Relaxed structures from a DFT study of the aqueous cleavage of the Si-H bond of Si(OSiH3)3-H (a cluster model of silicon's native oxide) by HF with acetic acid; 3 further explicit waters, its parts already together

They can include metastable forms and fragments. Learned potentials proposed many of the starting structures.

The reactants' complex (2 C, 1 F, 21 H, 8 O and 4 Si atoms, singlet), relaxed in B3LYP-D4 in a continuum of water:
36
pbc="F F F"
Si -2.357 -2.198 2.758
O -0.822 -1.675 2.468
Si 0.482 -1.523 1.516
O 0.974 0.04 1.573
Si 0.563 1.448 2.361
O 0.113 -1.877 -0.018
Si 0.212 -2.801 -1.377
H 1.568 -2.384 2
F 0.698 0.835 -3.577
C -2.68 0.094 -0.332
C -1.508 0.671 -1.073
O -0.87 1.636 -0.653
O -1.249 0.073 -2.216
O 2.455 1.809 -2.323
O 3.051 0.151 -0.388
O 0.95 3.608 -1.193
H -3.215 -1.024 3.037
H -2.333 -3.093 3.938
H -2.871 -2.932 1.578
H 1.152 2.569 1.602
H 1.142 1.409 3.726
H -0.906 1.577 2.454
H -1.156 -3.092 -1.858
H 0.981 -2.079 -2.413
H 0.902 -4.073 -1.047
H -0.444 0.459 -2.719
H -2.719 -0.998 -0.444
H -2.635 0.379 0.726
H -3.602 0.511 -0.77
H 1.254 3.898 -0.319
H 2.712 1.17 -1.583
H 1.656 1.329 -2.925
H 3.893 0.348 0.051
H 2.374 0.212 0.316
H 1.987 2.582 -1.867
H 0.248 2.941 -1.01

The products' complex (2 C, 1 F, 21 H, 8 O and 4 Si atoms, singlet), relaxed in B3LYP-D4 in a continuum of water:
36
pbc="F F F"
Si -1.468 -2.215 2.535
O -1.067 -0.877 1.65
Si -0.419 0.579 1.473
O 1.149 0.52 1.161
Si 2.741 0.848 1.462
O -1.188 1.407 0.317
Si -2.624 1.493 -0.528
H 0.836 3.858 1.422
F -0.622 1.375 2.856
C -1.843 -2.799 -1.111
C -0.609 -1.975 -1.336
O 0.51 -2.324 -0.957
O -0.836 -0.853 -1.985
O 0.723 2.978 -1.276
O 1.186 0.616 -2.605
O 2.946 -1.139 -1.453
H -0.546 -3.314 2.176
H -2.86 -2.584 2.203
H -1.35 -1.899 3.977
H 2.843 1.631 2.715
H 3.286 1.628 0.331
H 3.464 -0.433 1.61
H -3.442 2.565 0.085
H -2.303 1.84 -1.926
H -3.336 0.201 -0.438
H 1.469 3.355 -0.785
H -1.627 -3.652 -0.458
H -2.202 -3.168 -2.086
H -2.64 -2.174 -0.684
H 1.093 3.887 2.138
H 1.118 1.475 -2.123
H 0.133 2.615 -0.591
H 0.007 -0.299 -2.182
H 1.962 0.141 -2.227
H 3.412 -1.691 -2.098
H 2.105 -1.619 -1.262

An intermediate (2 C, 1 F, 21 H, 8 O and 4 Si atoms, singlet), relaxed in B3LYP-D4 in a continuum of water:
36
pbc="F F F"
Si 0.986 -0.47 -2.214
O 0.051 -0.198 -0.865
Si -1.173 -1.126 -0.151
O -1.709 0.222 0.825
Si -2.773 1.441 0.551
O -2.578 -1.229 -1.027
Si -3.19 -2.199 -2.208
H -0.936 -1.93 1.062
F -0.493 -2.558 -1.047
C 2.395 3.697 0.632
C 1.948 2.284 0.42
O 2.707 1.313 0.49
O 0.667 2.163 0.138
O -0.039 0.052 2.949
O 2.059 -0.844 1.822
O 1.668 -3.054 0.56
H 2.049 -1.466 -1.959
H 1.615 0.834 -2.527
H 0.152 -0.893 -3.361
H -2.58 2.048 -0.792
H -2.547 2.484 1.583
H -4.179 0.974 0.657
H -3.273 -3.61 -1.758
H -4.558 -1.708 -2.5
H -2.38 -2.126 -3.448
H 0.924 -3.004 -0.083
H 1.729 4.191 1.355
H 2.307 4.243 -0.322
H 3.432 3.726 0.982
H 0.166 0.93 3.307
H 0.421 1.222 -0.122
H 1.197 -0.525 2.305
H 2.305 -0.101 1.188
H -0.709 0.205 2.231
H 2.45 -3.276 0.031
H 1.889 -1.711 1.297
